Relaxed point defects in SrIn2As2 (P63/mmc)

Each is one defect in a periodic cell, named by the atoms that it adds and removes. Nearby atoms may have rearranged, and its site needn't be the most stable one. Unless it was free, the lattice is the bulk crystal's, which may come from another functional.

One In vacancy (As28In27Sr14, charge -3), relaxed in r2SCAN+rVV10:
69
Lattice="-8.4571 7.3241 0 -10.5714 -3.6621 0 -2.1143 3.6621 18.1338" pbc="T T T"
Sr -12.688 0.006 0.09
Sr -8.457 -0.041 0.142
Sr -4.226 0.002 0.097
Sr -18.986 3.695 0.137
Sr -14.837 3.689 0.128
Sr -10.569 3.668 0.071
Sr -6.349 3.672 0.096
As -10.562 -1.223 1.988
As -6.361 -1.229 1.991
As -8.479 2.432 2.017
As -16.911 2.478 1.995
As -12.691 2.472 2.011
As -4.237 2.451 2.01
As -10.544 6.103 2.014
In -10.609 1.152 3.134
In -6.353 1.157 3.128
In -14.87 1.262 3.129
In -2.071 1.27 3.128
In -12.741 4.943 3.134
In -8.386 4.911 3.135
In -16.937 4.882 5.163
In -14.848 1.241 5.918
In -10.603 1.182 5.919
In -6.347 1.179 5.916
In -2.094 1.251 5.918
In -12.713 4.92 5.918
In -8.419 4.888 5.919
As -10.548 -1.236 7.081
As -8.467 2.429 7.083
As -4.234 2.445 7.088
As -12.691 2.458 7.088
As -14.827 6.083 7.078
As -10.553 6.104 7.084
As -6.343 6.137 7.083
Sr -12.68 -0.002 9.004
Sr -8.455 -0.033 8.983
Sr -14.828 3.677 8.987
Sr -10.569 3.664 9.026
Sr -6.346 3.673 9.008
Sr -12.692 7.319 9.002
Sr -8.427 7.343 8.986
As -14.801 1.224 11.031
As -10.568 1.217 11.033
As -6.348 1.217 11.027
As -12.689 4.876 11.034
As -8.459 4.885 11.036
As -10.572 8.539 11.027
As -16.915 4.879 11.05
In -12.676 2.436 12.218
In -8.446 2.439 12.218
In -4.221 2.439 12.207
In -19.028 6.099 12.218
In -14.789 6.105 12.221
In -10.566 6.103 12.219
In -6.331 6.097 12.227
In -12.681 2.44 15.015
In -8.449 2.447 15.016
In -4.226 2.44 15.006
In -19.02 6.102 15.014
In -14.784 6.097 15.017
In -10.561 6.108 15.018
In -6.336 6.1 15.026
As -10.572 1.22 16.173
As -16.916 4.889 16.184
As -12.677 4.88 16.192
As -8.466 4.879 16.192
As -4.223 4.875 16.187
As -14.803 8.539 16.186
As -10.578 8.553 16.187

One In vacancy (As28In27Sr14, charge -2, atomic moments summing to 0.5 μB), relaxed in r2SCAN+rVV10:
69
Lattice="-8.4571 7.3241 0 -10.5714 -3.6621 0 -2.1143 3.6621 18.1338" pbc="T T T"
Sr -12.674 -0.001 0.087
Sr -8.459 -0.041 0.132
Sr -4.244 -0.008 0.099
Sr -18.989 3.693 0.13
Sr -14.838 3.686 0.118
Sr -10.568 3.669 0.052
Sr -6.35 3.686 0.094
As -10.538 -1.24 2.027
As -6.394 -1.248 2.04
As -8.48 2.431 2.006
As -16.913 2.506 2.033
As -12.689 2.472 1.999
As -4.238 2.45 1.995
As -10.549 6.101 2.003
In -10.61 1.158 3.11
In -6.351 1.164 3.102
In -14.865 1.258 3.102
In -2.079 1.266 3.103
In -12.736 4.939 3.113
In -8.392 4.906 3.112
In -16.92 4.887 5.56
In -14.81 1.216 5.887
In -10.598 1.226 5.889
In -6.347 1.224 5.886
In -2.129 1.226 5.885
In -12.684 4.895 5.892
In -8.461 4.872 5.891
As -10.548 -1.238 7.022
As -14.823 6.089 7.034
As -6.342 6.136 7.028
As -8.463 2.436 7.09
As -4.231 2.442 7.095
As -12.69 2.45 7.095
As -10.564 6.105 7.091
Sr -12.68 -0.001 9.014
Sr -8.459 -0.016 9.014
Sr -14.813 3.669 9.016
Sr -10.571 3.663 9.038
Sr -6.345 3.67 9.015
Sr -12.69 7.319 9.019
Sr -8.444 7.332 9.014
As -14.802 1.22 11.018
As -10.573 1.215 11.026
As -6.345 1.219 11.016
As -16.915 4.878 11.037
As -12.688 4.882 11.028
As -8.453 4.884 11.025
As -10.571 8.543 11.014
In -12.682 2.438 12.214
In -8.446 2.437 12.215
In -4.22 2.438 12.208
In -19.024 6.098 12.22
In -14.791 6.105 12.222
In -10.558 6.105 12.216
In -6.332 6.098 12.23
In -12.684 2.438 15.013
In -4.224 2.443 15.008
In -8.45 2.45 15.012
In -19.015 6.103 15.014
In -14.786 6.1 15.019
In -10.555 6.108 15.015
In -6.334 6.101 15.031
As -10.572 1.222 16.167
As -16.913 4.89 16.187
As -12.675 4.88 16.181
As -8.463 4.881 16.191
As -4.226 4.874 16.188
As -14.805 8.543 16.18
As -10.574 8.555 16.179

One As vacancy (As27In28Sr14, charge -1), relaxed in r2SCAN+rVV10:
69
Lattice="-8.4571 7.3241 0 -10.5714 -3.6621 0 -2.1143 3.6621 18.1338" pbc="T T T"
Sr -12.729 -0.043 0.01
Sr -8.376 0.036 0.034
Sr -8.523 7.281 0.032
Sr -4.213 0.013 0.099
Sr -14.781 3.644 0.082
Sr -10.576 3.623 0.069
Sr -6.356 3.729 0.062
As -6.321 -1.276 2.023
As -12.574 2.256 2.035
As -8.409 2.46 1.994
As -4.252 2.519 1.992
As -10.617 6.061 2.005
As -16.978 2.662 2.051
In -1.736 1.419 2.791
In -8.752 -1.977 3.091
In -10.303 0.785 3.071
In -6.29 1.224 3.124
In -14.846 1.286 3.148
In -8.473 4.922 3.134
In -12.642 4.741 3.155
In -2.103 1.247 5.682
In -14.836 1.218 5.922
In -10.591 1.165 5.863
In -6.348 1.22 5.9
In -17.001 4.92 5.878
In -12.701 4.861 5.923
In -8.494 4.875 5.909
As -12.686 2.412 7.087
As -8.471 2.425 7.072
As -4.213 2.422 7.056
As -14.823 6.092 7.065
As -10.59 6.135 7.053
As -6.37 6.127 7.073
As -10.619 -1.234 7.153
Sr -8.473 -0.007 9.039
Sr -14.81 3.659 9.031
Sr -10.577 3.664 9.014
Sr -6.348 3.657 9.014
Sr -12.692 7.325 9.025
Sr -8.48 7.32 9.045
Sr -12.704 -0.014 9.054
As -14.816 1.22 11.04
As -10.578 1.223 11.041
As -6.357 1.214 11.043
As -12.691 4.875 11.035
As -8.466 4.868 11.042
As -16.918 4.881 11.053
As -10.585 8.531 11.062
In -12.685 2.435 12.21
In -8.459 2.433 12.23
In -4.238 2.437 12.214
In -19.029 6.106 12.216
In -14.787 6.097 12.225
In -10.57 6.086 12.225
In -6.348 6.099 12.213
In -12.677 2.424 14.998
In -8.457 2.43 15.028
In -4.244 2.425 14.998
In -19.036 6.108 15.011
In -14.784 6.1 15.021
In -10.565 6.078 15.018
In -6.336 6.103 14.999
As -10.591 1.219 16.225
As -12.681 4.844 16.212
As -16.917 4.882 16.178
As -8.444 4.886 16.195
As -4.236 4.867 16.166
As -14.805 8.539 16.205
As -10.591 8.538 16.171

One As vacancy (As27In28Sr14, charge -3), relaxed in r2SCAN+rVV10:
69
Lattice="-8.4571 7.3241 0 -10.5714 -3.6621 0 -2.1143 3.6621 18.1338" pbc="T T T"
Sr -12.706 0.017 0.133
Sr -4.186 0.001 0.139
Sr -10.587 3.633 0.137
Sr -14.829 3.688 0.129
Sr -6.345 3.653 0.126
Sr -8.457 7.29 0.146
Sr -8.448 0.014 0.162
As -6.326 -1.194 2.01
As -16.899 2.431 2.018
As -4.215 2.41 2.012
As -12.719 2.464 2.021
As -8.48 2.451 2.032
As -10.575 6.074 2.022
In -8.915 -2.159 2.815
In -1.651 1.51 2.83
In -10.622 0.686 2.856
In -14.82 1.198 3.128
In -6.349 1.243 3.12
In -12.702 4.889 3.139
In -8.454 4.877 3.126
In -10.588 1.183 5.709
In -2.068 1.255 5.7
In -16.974 4.922 5.691
In -14.816 1.22 5.909
In -6.344 1.222 5.901
In -12.697 4.882 5.914
In -8.465 4.882 5.906
As -10.568 -1.215 7.12
As -12.673 2.427 7.085
As -8.475 2.428 7.074
As -4.203 2.421 7.075
As -14.823 6.094 7.076
As -10.572 6.131 7.072
As -6.346 6.14 7.073
Sr -12.677 -0.009 9.008
Sr -8.464 -0.005 9.009
Sr -14.804 3.668 9.007
Sr -10.568 3.66 9.001
Sr -6.339 3.665 8.99
Sr -12.682 7.323 9.01
Sr -8.456 7.337 9.005
As -14.805 1.22 11.034
As -10.571 1.218 11.044
As -6.343 1.219 11.047
As -12.681 4.879 11.041
As -8.455 4.876 11.044
As -16.912 4.878 11.06
As -10.574 8.535 11.057
In -12.68 2.436 12.217
In -8.451 2.436 12.236
In -4.222 2.444 12.232
In -19.021 6.102 12.238
In -14.784 6.098 12.237
In -10.559 6.093 12.241
In -6.334 6.094 12.24
In -12.678 2.435 15.012
In -8.452 2.429 15.039
In -4.223 2.44 15.033
In -19.029 6.103 15.042
In -14.784 6.093 15.038
In -10.556 6.089 15.046
In -6.332 6.096 15.045
As -10.594 1.227 16.215
As -16.914 4.882 16.205
As -12.681 4.853 16.216
As -8.454 4.861 16.216
As -4.208 4.884 16.213
As -14.799 8.537 16.203
As -10.581 8.54 16.206

One As vacancy (As27In28Sr14, charge -2, atomic moments summing to 0.5 μB), relaxed in r2SCAN+rVV10:
69
Lattice="-8.4571 7.3241 0 -10.5714 -3.6621 0 -2.1143 3.6621 18.1338" pbc="T T T"
Sr -12.71 -0.012 0.09
Sr -8.409 0.028 0.098
Sr -4.202 0.007 0.123
Sr -10.581 3.632 0.108
Sr -14.801 3.663 0.108
Sr -6.351 3.694 0.098
Sr -8.485 7.294 0.101
As -6.327 -1.236 2.015
As -12.66 2.371 2.029
As -16.938 2.533 2.03
As -8.449 2.455 2.016
As -4.24 2.46 2.005
As -10.597 6.073 2.022
In -1.702 1.464 2.815
In -8.838 -2.083 2.944
In -10.478 0.719 2.936
In -14.842 1.238 3.137
In -6.328 1.229 3.124
In -12.683 4.823 3.148
In -8.467 4.893 3.132
In -2.087 1.25 5.694
In -10.59 1.168 5.77
In -16.986 4.923 5.779
In -14.826 1.22 5.914
In -6.345 1.222 5.9
In -12.698 4.872 5.918
In -8.478 4.879 5.907
As -10.591 -1.225 7.131
As -12.675 2.417 7.079
As -8.478 2.424 7.065
As -4.208 2.423 7.066
As -14.823 6.093 7.069
As -10.58 6.133 7.063
As -6.357 6.135 7.07
Sr -12.687 -0.012 9.028
Sr -8.468 -0.005 9.022
Sr -14.804 3.663 9.016
Sr -10.571 3.661 9.007
Sr -6.345 3.661 8.998
Sr -12.686 7.326 9.017
Sr -8.467 7.331 9.025
As -14.809 1.22 11.034
As -10.573 1.22 11.043
As -6.348 1.218 11.044
As -12.684 4.878 11.038
As -8.458 4.873 11.043
As -16.912 4.88 11.055
As -10.577 8.535 11.059
In -12.682 2.436 12.212
In -8.453 2.435 12.232
In -4.228 2.442 12.223
In -19.022 6.104 12.228
In -14.783 6.1 12.23
In -10.562 6.092 12.233
In -6.337 6.098 12.226
In -12.677 2.43 15.007
In -8.452 2.431 15.034
In -4.231 2.435 15.019
In -19.029 6.103 15.03
In -14.783 6.097 15.03
In -10.56 6.086 15.035
In -6.33 6.1 15.024
As -10.59 1.223 16.223
As -16.911 4.881 16.198
As -12.681 4.85 16.217
As -8.448 4.876 16.208
As -4.219 4.878 16.198
As -14.8 8.539 16.206
As -10.586 8.543 16.195

One interstitial Sr atom (As28In28Sr15, charge +1, atomic moments summing to 0.5 μB), relaxed in r2SCAN+rVV10:
71
Lattice="-8.4571 7.3241 0 -10.5714 -3.6621 0 -2.1143 3.6621 18.1338" pbc="T T T"
As -6.156 -1.162 1.863
As -8.49 2.292 1.874
As -4.394 2.534 1.859
As -12.685 2.439 1.955
As -10.578 -1.286 2.079
As -16.959 2.483 2.071
As -10.506 6.128 2.082
In -10.625 1.19 3.14
In -6.364 1.219 3.129
In -14.818 1.267 3.138
In -2.416 1.4 3.076
In -8.454 4.575 3.082
In -12.638 4.862 3.145
In -16.634 5.073 3.074
Sr -8.461 7.345 4.523
In -10.62 1.19 5.914
In -6.353 1.212 5.925
In -14.816 1.261 5.918
In -12.644 4.859 5.919
In -2.417 1.383 5.972
In -8.451 4.571 5.969
In -16.632 5.056 5.97
As -10.577 -1.287 6.984
As -10.504 6.122 6.986
As -6.39 6.14 6.994
As -12.683 2.435 7.109
As -8.479 2.29 7.184
As -4.379 2.532 7.208
As -14.63 6.159 7.204
Sr -8.453 -0.065 9.132
Sr -12.673 0.002 9.078
Sr -14.796 3.64 9.077
Sr -10.585 3.667 9.086
Sr -8.454 7.322 9.074
Sr -6.404 3.694 9.154
Sr -12.627 7.352 9.154
As -14.795 1.222 11.036
As -10.564 1.213 11.031
As -6.347 1.216 11.044
As -16.905 4.853 11.047
As -12.683 4.879 11.039
As -8.481 4.896 11.061
As -10.549 8.554 11.054
In -12.667 2.435 12.206
In -8.453 2.438 12.215
In -4.219 2.442 12.201
In -18.999 6.099 12.216
In -14.789 6.092 12.212
In -10.576 6.109 12.232
In -6.332 6.086 12.229
In -12.655 2.437 14.976
In -8.452 2.428 14.986
In -4.232 2.445 14.969
In -19.012 6.082 14.984
In -14.785 6.09 14.985
In -10.572 6.102 15.001
In -6.328 6.095 14.998
As -4.198 4.888 16.143
As -10.595 8.563 16.144
As -10.566 1.191 16.152
As -16.906 4.875 16.167
As -12.684 4.872 16.169
As -8.461 4.875 16.153
As -14.8 8.538 16.15
Sr -6.279 3.692 18.04
Sr -8.522 7.357 18.046
Sr -12.683 0.004 18.132
Sr -10.566 3.594 18.069
Sr -14.79 3.658 18.128
Sr -16.91 7.306 18.12
Sr -12.705 7.334 18.111

One interstitial In atom (As28In29Sr14, charge -1), loosely relaxed in r2SCAN+rVV10:
71
Lattice="-8.4571 7.3241 0 -10.5714 -3.6621 0 -2.1143 3.6621 18.1338" pbc="T T T"
Sr -4.315 -0.003 0.05
Sr -10.572 3.701 0.023
Sr -6.314 3.777 0.009
Sr -12.634 -0.063 0.079
In -8.393 -2.29 0.64
As -4.288 2.457 1.943
As -12.61 2.403 2.024
As -16.884 2.515 2.032
As -8.442 2.534 2.016
As -10.563 6.14 1.994
As -10.533 -1.262 2.07
As -6.339 -1.242 2.12
In -14.793 1.237 3.158
In -10.504 1.25 3.163
In -6.365 1.269 3.166
In -2.193 1.294 3.169
In -12.612 4.898 3.182
In -8.445 4.978 3.185
In -16.925 4.87 3.521
In -14.778 1.166 5.94
In -10.573 1.196 5.936
In -6.351 1.232 5.949
In -2.173 1.15 5.952
In -12.66 4.817 5.957
In -8.523 4.846 5.955
In -16.931 4.85 6.216
As -12.671 2.389 7.146
As -8.467 2.404 7.144
As -6.345 6.017 7.144
As -14.759 6.101 7.136
As -10.633 -1.234 7.151
As -4.233 2.411 7.157
As -10.595 6.066 7.188
Sr -14.785 3.63 9.039
Sr -12.693 -0.023 9.109
Sr -8.47 -0.014 9.077
Sr -10.578 3.615 9.095
Sr -6.366 3.627 9.07
Sr -12.685 7.311 9.085
Sr -8.47 7.292 9.059
As -14.827 1.193 10.981
As -6.345 1.211 10.999
As -16.907 4.857 10.969
As -12.701 4.873 10.996
As -8.473 4.879 11.003
As -10.573 8.52 11.021
As -10.579 1.202 11.075
In -14.808 6.091 12.136
In -6.34 6.086 12.132
In -12.733 2.437 12.169
In -8.432 2.44 12.179
In -4.225 2.424 12.161
In -19.007 6.047 12.177
In -10.581 6.074 12.156
In -12.759 2.473 14.925
In -8.425 2.488 14.939
In -4.212 2.456 14.926
In -18.995 6.064 14.939
In -14.833 6.149 14.894
In -10.593 6.085 14.917
In -6.31 6.117 14.887
As -10.604 1.253 15.908
As -16.875 4.841 16.107
As -12.786 4.938 16.085
As -4.287 4.896 16.125
As -8.404 4.96 16.076
As -10.574 8.506 16.09
As -14.775 8.584 16.105
Sr -10.583 4.173 17.928
Sr -16.584 7.129 18.023
Sr -10.81 10.85 17.959

One interstitial In atom (As28In29Sr14, charge -3), relaxed in r2SCAN+rVV10:
71
Lattice="-8.4571 7.3241 0 -10.5714 -3.6621 0 -2.1143 3.6621 18.1338" pbc="T T T"
Sr -4.161 0.039 0.018
Sr -19.015 3.662 0.04
Sr -6.374 3.65 0.049
Sr -14.89 3.669 0.052
As -8.644 2.334 1.822
As -10.563 -1.227 1.885
As -6.274 -1.162 1.863
As -12.791 2.429 1.865
As -4.149 2.49 1.883
As -16.976 2.424 1.965
As -10.537 6.072 2.007
In -6.389 1.417 3.002
In -14.895 1.223 3.081
In -10.785 1.161 3.09
In -8.417 4.679 3.057
In -12.743 4.823 3.088
In -8.351 -0.813 3.659
In -3.553 0.507 3.76
In -8.524 7.741 3.753
In -6.281 1.171 5.808
In -16.854 4.688 5.812
In -8.414 4.87 5.848
In -10.476 1.137 5.87
In -14.756 1.164 5.888
In -1.965 1.304 5.924
In -12.641 4.886 5.874
As -12.639 2.401 7.066
As -8.41 2.4 7.059
As -4.212 2.435 7.141
As -6.298 5.984 7.131
As -14.723 6.088 7.066
As -10.508 6.074 7.069
As -10.428 -1.235 7.187
Sr -12.633 -0.017 8.995
Sr -8.36 -0.016 9.024
Sr -14.753 3.639 8.972
Sr -10.529 3.626 8.976
Sr -6.32 3.607 9.049
Sr -12.617 7.308 8.985
Sr -8.403 7.29 8.997
As -14.762 1.205 11.009
As -10.526 1.196 11.007
As -6.294 1.186 11.033
As -16.868 4.849 11.003
As -12.65 4.863 10.996
As -8.433 4.862 11.014
As -10.532 8.522 10.998
In -12.634 2.425 12.166
In -8.413 2.418 12.183
In -4.17 2.421 12.179
In -18.978 6.073 12.163
In -14.753 6.062 12.194
In -10.535 6.082 12.182
In -6.299 6.079 12.185
In -12.665 2.441 14.944
In -19.013 6.072 14.944
In -8.444 2.441 14.96
In -4.217 2.418 14.958
In -14.795 6.087 14.974
In -10.545 6.103 14.964
In -6.323 6.099 14.968
As -10.573 1.192 16.093
As -16.921 4.876 16.146
As -12.668 4.88 16.125
As -8.439 4.875 16.13
As -4.201 4.868 16.107
As -14.816 8.539 16.131
As -10.568 8.54 16.133
Sr -10.55 3.603 18.086
Sr -14.772 3.663 18.099
Sr -12.734 7.352 18.112

One interstitial In atom (As28In29Sr14, charge -2, atomic moments summing to 0.5 μB), relaxed in r2SCAN+rVV10:
71
Lattice="-8.4571 7.3241 0 -10.5714 -3.6621 0 -2.1143 3.6621 18.1338" pbc="T T T"
Sr -19.007 3.659 0.003
Sr -14.872 3.658 0.036
Sr -6.369 3.657 0.041
As -6.225 -1.154 1.849
As -8.62 2.324 1.844
As -10.579 -1.231 1.882
As -12.771 2.424 1.898
As -4.159 2.487 1.892
As -16.981 2.444 1.976
As -10.511 6.082 2.007
In -6.376 1.407 3.013
In -14.898 1.232 3.079
In -10.754 1.158 3.103
In -8.41 4.678 3.066
In -12.709 4.826 3.1
In -8.331 -0.968 3.534
In -3.5 0.518 3.729
In -8.525 7.746 3.746
In -6.287 1.184 5.82
In -14.762 1.167 5.875
In -10.521 1.173 5.892
In -1.968 1.257 5.949
In -16.934 4.783 5.885
In -8.422 4.841 5.863
In -12.642 4.883 5.879
As -14.748 6.082 7.046
As -12.66 2.405 7.071
As -8.416 2.39 7.063
As -4.21 2.424 7.115
As -6.304 6.026 7.086
As -10.509 6.056 7.086
As -10.466 -1.203 7.206
Sr -12.657 -0.012 9.023
Sr -14.763 3.641 8.988
Sr -10.533 3.617 8.999
Sr -6.317 3.625 9.035
Sr -12.631 7.299 8.988
Sr -8.408 7.29 9.019
Sr -8.366 -0.013 9.053
As -14.77 1.206 11.012
As -10.53 1.194 11.013
As -6.289 1.196 11.023
As -16.869 4.851 11.009
As -12.653 4.863 10.993
As -8.429 4.858 11.008
As -10.539 8.518 10.996
In -12.637 2.427 12.165
In -8.408 2.416 12.181
In -4.173 2.422 12.182
In -18.985 6.069 12.165
In -14.749 6.072 12.19
In -10.533 6.079 12.175
In -6.303 6.079 12.187
In -12.661 2.444 14.941
In -19.017 6.067 14.946
In -8.434 2.438 14.958
In -4.216 2.418 14.961
In -14.793 6.093 14.971
In -10.546 6.098 14.96
In -6.321 6.1 14.966
As -10.566 1.192 16.088
As -16.918 4.876 16.143
As -12.671 4.88 16.124
As -8.437 4.877 16.126
As -4.197 4.876 16.103
As -14.808 8.538 16.141
As -10.571 8.532 16.134
Sr -10.544 3.607 18.066
Sr -14.777 3.67 18.098
Sr -6.264 3.714 18.118
Sr -12.724 7.344 18.122

One interstitial As atom (As29In28Sr14, charge +1), relaxed in r2SCAN+rVV10:
71
Lattice="-8.4571 7.3241 0 -10.5714 -3.6621 0 -2.1143 3.6621 18.1338" pbc="T T T"
As -6.31 -1.207 1.915
As -8.486 2.433 1.929
As -4.384 2.512 1.898
As -10.496 6.172 1.935
As -10.634 -1.239 2.011
As -12.668 2.43 1.954
As -17.014 2.607 2.063
In -6.407 1.207 3.129
In -2.339 1.288 3.109
In -12.535 4.954 3.054
In -14.728 1.219 3.218
In -10.563 1.24 3.155
In -8.538 4.812 3.18
As -18.317 4.248 3.439
In -15.384 4.263 3.783
In -10.609 1.246 5.921
In -6.39 1.246 5.91
In -2.198 1.212 5.892
In -12.725 4.891 5.868
In -14.837 1.194 5.981
In -8.525 4.867 5.951
In -16.965 4.85 6.064
As -10.631 -1.226 7.034
As -8.494 2.434 7.108
As -4.275 2.419 7.125
As -12.718 2.462 7.073
As -14.812 6.133 7.09
As -10.612 6.117 7.078
As -6.394 6.063 7.116
Sr -12.725 0.009 9.063
Sr -8.494 0.006 9.072
Sr -6.388 3.642 9.106
Sr -14.825 3.666 9.073
Sr -10.61 3.671 9.063
Sr -12.711 7.326 9.1
Sr -8.508 7.322 9.087
As -14.836 1.23 11.032
As -10.607 1.224 11.023
As -16.948 4.887 11.024
As -12.72 4.884 11.036
As -8.5 4.889 11.036
As -10.605 8.555 11.041
As -6.381 1.21 11.05
In -12.709 2.442 12.193
In -8.489 2.445 12.195
In -4.257 2.451 12.196
In -19.048 6.109 12.192
In -14.829 6.092 12.212
In -10.603 6.106 12.205
In -6.375 6.111 12.194
In -12.701 2.468 14.962
In -8.471 2.467 14.964
In -4.257 2.47 14.963
In -19.046 6.128 14.962
In -14.82 6.11 14.988
In -10.603 6.11 14.978
In -6.381 6.138 14.97
As -10.591 1.247 16.127
As -4.264 4.92 16.118
As -14.823 8.564 16.133
As -10.608 8.571 16.124
As -16.959 4.91 16.167
As -12.715 4.885 16.171
As -8.489 4.905 16.15
Sr -12.724 0.056 18.016
Sr -14.868 3.674 18.102
Sr -10.579 3.661 18.122
Sr -6.343 3.686 18.086
Sr -12.707 7.345 18.088
Sr -16.919 7.376 18.088
Sr -8.542 7.359 18.071

One interstitial As atom (As29In28Sr14, charge +3), relaxed in r2SCAN+rVV10:
71
Lattice="-8.4571 7.3241 0 -10.5714 -3.6621 0 -2.1143 3.6621 18.1338" pbc="T T T"
As -12.892 2.566 1.844
As -17.026 2.227 1.871
As -3.973 2.46 1.908
As -10.615 6.06 1.934
As -6.505 -1.12 1.994
As -8.448 2.266 2.007
As -10.51 -1.111 2.058
In -14.848 1.211 3.138
In -2.047 1.125 3.224
In -11.041 1.406 3.231
In -5.952 1.441 3.218
In -16.99 4.432 3.228
In -8.583 4.789 3.203
In -12.759 4.953 3.195
As -8.439 0.038 3.273
In -14.838 1.205 5.917
In -10.605 1.219 5.995
In -6.381 1.203 6
In -2.149 1.173 5.976
In -16.95 4.861 6.002
In -12.713 4.862 5.959
In -8.506 4.875 5.965
As -10.594 -1.227 7.052
As -12.731 2.423 7.081
As -8.483 2.418 7.065
As -4.245 2.43 7.068
As -14.835 6.09 7.059
As -10.604 6.069 7.116
As -6.368 6.069 7.078
Sr -12.715 -0.017 9.093
Sr -8.486 -0.019 9.112
Sr -14.832 3.639 9.095
Sr -10.604 3.638 9.102
Sr -6.365 3.639 9.096
Sr -12.711 7.303 9.092
Sr -8.489 7.301 9.092
As -14.826 1.194 11.025
As -10.599 1.195 11.031
As -6.363 1.206 11.025
As -16.943 4.86 11.023
As -12.718 4.866 11.026
As -8.479 4.858 11.017
As -10.603 8.53 11.017
In -12.709 2.423 12.166
In -8.473 2.417 12.173
In -4.242 2.416 12.199
In -19.053 6.074 12.178
In -14.825 6.088 12.172
In -10.583 6.086 12.162
In -6.357 6.079 12.173
In -12.73 2.435 14.922
In -8.481 2.407 14.932
In -19.072 6.065 14.941
In -14.837 6.115 14.935
In -10.569 6.106 14.922
In -6.345 6.082 14.934
In -4.246 2.413 14.973
As -10.638 1.197 16.08
As -16.949 4.869 16.108
As -12.709 4.9 16.064
As -8.469 4.851 16.079
As -4.251 4.87 16.133
As -14.847 8.533 16.153
As -10.593 8.511 16.163
Sr -10.613 3.647 17.912
Sr -14.778 3.72 17.954
Sr -6.357 3.662 18.041
Sr -8.437 7.226 17.999
Sr -17.05 7.32 17.987
Sr -12.736 7.307 18.048
Sr -2.161 3.641 18.052

One interstitial As atom (As29In28Sr14, charge -1), loosely relaxed in r2SCAN+rVV10:
71
Lattice="-8.4571 7.3241 0 -10.5714 -3.6621 0 -2.1143 3.6621 18.1338" pbc="T T T"
Sr -8.646 -0.118 0.326
As -11.121 -1.487 1.273
As -6.173 -1.211 1.942
As -4.381 2.428 1.939
As -16.874 2.497 1.941
As -10.571 5.989 1.95
As -12.697 2.35 1.958
As -8.461 2.561 1.953
In -2.267 1.149 3.001
In -14.832 1.172 3.119
In -6.443 1.22 3.137
In -12.624 4.778 3.141
In -8.404 4.989 3.148
As -10.052 -0.978 3.331
In -10.509 1.621 3.328
In -16.429 4.75 3.316
In -2.083 1.252 5.804
In -14.806 1.224 5.914
In -6.359 1.223 5.925
In -12.687 4.89 5.927
In -8.421 4.906 5.935
In -16.766 4.818 6.041
In -10.576 1.392 6.059
As -10.522 -1.193 7.029
As -4.203 2.433 7.064
As -10.544 6.134 7.059
As -12.753 2.489 7.188
As -8.389 2.503 7.183
As -14.721 6.146 7.186
As -6.307 6.058 7.195
Sr -12.667 0.003 9.027
Sr -8.443 0.017 9.044
Sr -10.568 3.703 9.044
Sr -8.442 7.345 9.026
Sr -14.809 3.689 9.137
Sr -6.281 3.652 9.112
Sr -12.634 7.344 9.066
As -6.338 1.21 11.026
As -10.563 1.252 10.988
As -12.67 4.892 11.032
As -8.445 4.888 10.991
As -10.553 8.55 11.016
As -14.772 1.231 11.064
As -16.931 4.905 11.052
In -4.211 2.429 12.178
In -12.643 2.456 12.217
In -8.442 2.453 12.185
In -14.778 6.106 12.196
In -10.534 6.097 12.179
In -6.35 6.104 12.193
In -19.036 6.154 12.172
In -4.271 2.394 14.935
In -10.585 6.001 14.94
In -19.117 6.156 14.927
In -12.692 2.434 14.992
In -8.486 2.414 14.967
In -6.457 6.047 14.962
In -14.803 6.08 14.959
As -17.04 4.914 16.026
As -10.614 8.441 16.039
As -12.702 4.856 16.147
As -4.278 4.854 16.061
As -14.827 8.519 16.125
As -10.596 1.239 16.171
As -8.538 4.81 16.204
Sr -15.031 3.747 17.887
Sr -10.592 10.765 17.935
Sr -6.305 3.671 18.091
Sr -12.726 7.267 18.1
Sr -8.508 7.307 18.088
Sr -16.92 7.352 18.112

One interstitial As atom (As29In28Sr14, charge -3), loosely relaxed in r2SCAN+rVV10:
71
Lattice="-8.4571 7.3241 0 -10.5714 -3.6621 0 -2.1143 3.6621 18.1338" pbc="T T T"
Sr -10.502 -3.605 0.004
Sr -8.378 0.081 0.025
Sr -10.502 3.727 0.073
As -6.125 -1.085 1.705
As -16.831 2.452 1.831
As -10.551 -1.143 1.854
As -4.135 2.523 1.901
As -12.626 2.513 2.01
As -8.392 2.506 1.978
As -10.475 6.177 1.983
In -16.74 4.99 2.875
In -10.5 1.24 3.146
In -14.774 1.283 3.145
In -6.228 1.275 3.108
In -2.02 1.297 3.178
In -12.663 5.007 3.168
In -8.35 5.036 3.189
As -15.821 5.508 5.261
In -18.13 4.214 5.412
In -6.523 0.873 5.871
In -10.641 1.079 5.935
In -14.904 1.176 5.942
In -2.24 1.211 5.97
In -8.429 4.759 5.96
In -12.901 4.904 5.963
As -12.737 2.408 7.023
As -10.563 6.024 7.034
As -8.503 2.283 7.064
As -4.4 2.379 7.059
As -10.755 -1.233 7.249
As -6.378 5.979 7.218
As -14.56 6.163 7.64
Sr -8.481 -0.092 9.007
Sr -12.801 0.016 9.025
Sr -14.828 3.601 9.036
Sr -10.594 3.61 8.953
Sr -8.444 7.288 9.025
Sr -6.389 3.549 9.052
Sr -12.479 7.384 9.165
As -10.557 1.204 11.011
As -12.636 4.841 11.025
As -8.472 4.846 11.028
As -14.808 1.21 11.078
As -6.325 1.183 11.061
As -16.911 4.859 11.058
As -10.494 8.569 11.117
In -12.634 2.424 12.204
In -8.437 2.41 12.205
In -4.212 2.423 12.216
In -18.963 6.129 12.242
In -14.75 6.054 12.166
In -10.544 6.075 12.214
In -6.357 6.081 12.194
In -14.71 6.136 14.946
In -12.576 2.507 14.978
In -8.38 2.466 14.985
In -4.143 2.48 14.978
In -18.953 6.17 15.014
In -10.498 6.154 14.983
In -6.279 6.152 14.963
As -16.844 4.929 16.139
As -8.391 4.917 16.131
As -4.134 4.951 16.108
As -14.713 8.569 16.138
As -10.5 1.283 16.188
As -12.613 4.945 16.163
As -10.506 8.588 16.165
Sr -14.746 3.76 18.123
Sr -6.172 3.767 18.053
Sr -8.392 7.332 18.123
Sr -16.808 7.377 18.125
